Relaxed structures: Mg0.125Cd0.125Zn0.75O/Mg0.1875Cd0.125Zn0.6875O on ZnO(10−10)

Each layer is strained to the substrate's lattice, and an alloy is one quasirandom cell.

A superlattice of the two layers (Cd8Mg10O64Zn46), relaxed in r2SCAN:
128
Lattice="10.428 0 0 0 6.456 0 0 0 23.0683" pbc="T T T"
O 0.678 1.601 0.882
Cd 3.901 1.641 0.92
O 6.085 1.619 0.915
Zn 9.115 1.623 0.961
O 5.888 4.843 0.96
Mg 9.105 4.826 0.953
O 0.623 4.858 0.952
Zn 3.892 4.833 1.069
Mg 1.234 0.013 1.892
Zn 1.228 3.219 1.872
Zn 6.545 3.24 1.943
O 8.51 3.238 1.923
Zn 6.559 6.448 1.927
O 8.527 6.44 1.911
O 3.186 6.38 2.028
O 3.189 3.32 2.076
O 0.587 0.128 3.716
O 0.581 3.075 3.718
Zn 3.944 0.026 3.817
Zn 9.063 0.029 3.818
O 5.93 3.211 3.819
Zn 9.058 3.185 3.819
O 5.934 6.452 3.804
Zn 3.942 3.198 3.856
O 3.429 4.849 4.726
Zn 1.284 1.597 4.798
O 3.287 1.604 4.822
Zn 6.494 1.598 4.822
O 8.457 1.605 4.841
Cd 1.246 4.832 4.782
Zn 6.551 4.833 4.781
O 8.546 4.835 4.81
O 0.632 1.625 6.667
Zn 3.886 1.621 6.693
O 5.876 1.609 6.712
Mg 9.103 1.597 6.69
O 6.129 4.83 6.711
Zn 9.055 4.83 6.747
Cd 3.944 4.832 6.808
O 0.611 4.822 6.851
Zn 1.207 0.029 7.689
Zn 6.549 0.024 7.705
O 8.511 0.026 7.693
Mg 1.213 3.188 7.714
Zn 6.559 3.189 7.712
O 8.524 3.174 7.703
O 3.176 0.15 7.756
O 3.163 3.071 7.774
Zn 3.923 0.016 9.539
O 0.572 3.27 9.544
O 0.57 6.377 9.536
Zn 3.922 3.156 9.561
O 5.912 3.209 9.586
Zn 9.05 3.204 9.613
O 5.913 6.435 9.579
Zn 9.047 6.441 9.592
O 3.183 4.823 10.29
Zn 1.21 4.822 10.534
O 3.512 1.572 10.644
Zn 6.468 1.589 10.61
O 8.458 1.59 10.614
Zn 6.525 4.825 10.551
O 8.492 4.829 10.592
Cd 1.32 1.596 10.681
Cd 3.848 4.856 12.342
Mg 3.948 1.576 12.525
O 5.914 1.603 12.526
Zn 9.044 1.591 12.506
O 6.04 4.834 12.466
O 0.69 4.866 12.46
Zn 9.114 4.86 12.468
O 0.557 1.59 12.698
O 3.113 3.102 13.323
Zn 6.613 3.217 13.428
O 3.233 0.086 13.539
Zn 1.169 3.249 13.536
O 8.572 3.246 13.477
Zn 6.519 6.441 13.505
O 8.487 6.432 13.507
Zn 1.252 6.44 13.557
Cd 3.954 3.262 15.294
O 6.142 3.232 15.357
Mg 9.07 3.244 15.38
O 0.614 3.288 15.422
O 0.639 6.43 15.417
Zn 3.872 6.438 15.385
Zn 9.109 6.45 15.386
O 5.875 6.455 15.387
O 3.127 1.533 16.269
Zn 1.174 1.634 16.348
Zn 6.592 1.582 16.349
O 8.564 1.619 16.361
O 8.512 4.848 16.375
Mg 1.255 4.863 16.393
O 3.212 4.932 16.44
Zn 6.546 4.874 16.39
O 6.074 1.621 18.246
O 0.643 4.847 18.244
Zn 9.11 1.636 18.266
O 0.672 1.653 18.278
Cd 3.876 1.665 18.275
Zn 9.114 4.844 18.251
Mg 3.884 4.879 18.252
O 5.862 4.855 18.253
O 8.567 0.003 19.239
O 8.492 3.25 19.248
O 3.131 6.349 19.199
Zn 6.603 6.435 19.196
Zn 1.252 3.28 19.264
Zn 6.52 3.263 19.25
O 3.229 3.42 19.334
Zn 1.181 6.452 19.262
O 6.154 0.005 21.124
O 5.882 3.242 21.137
O 0.634 3.274 21.123
Zn 9.104 3.266 21.128
Mg 9.064 6.434 21.14
O 0.608 6.453 21.15
Zn 3.878 3.3 21.165
Cd 3.965 6.414 21.168
O 3.105 1.739 21.997
Mg 1.169 1.645 22.058
O 8.593 1.626 22.107
Zn 6.623 1.666 22.091
Zn 1.237 4.857 22.137
Zn 6.547 4.813 22.157
O 8.514 4.842 22.152
O 3.208 4.739 22.314
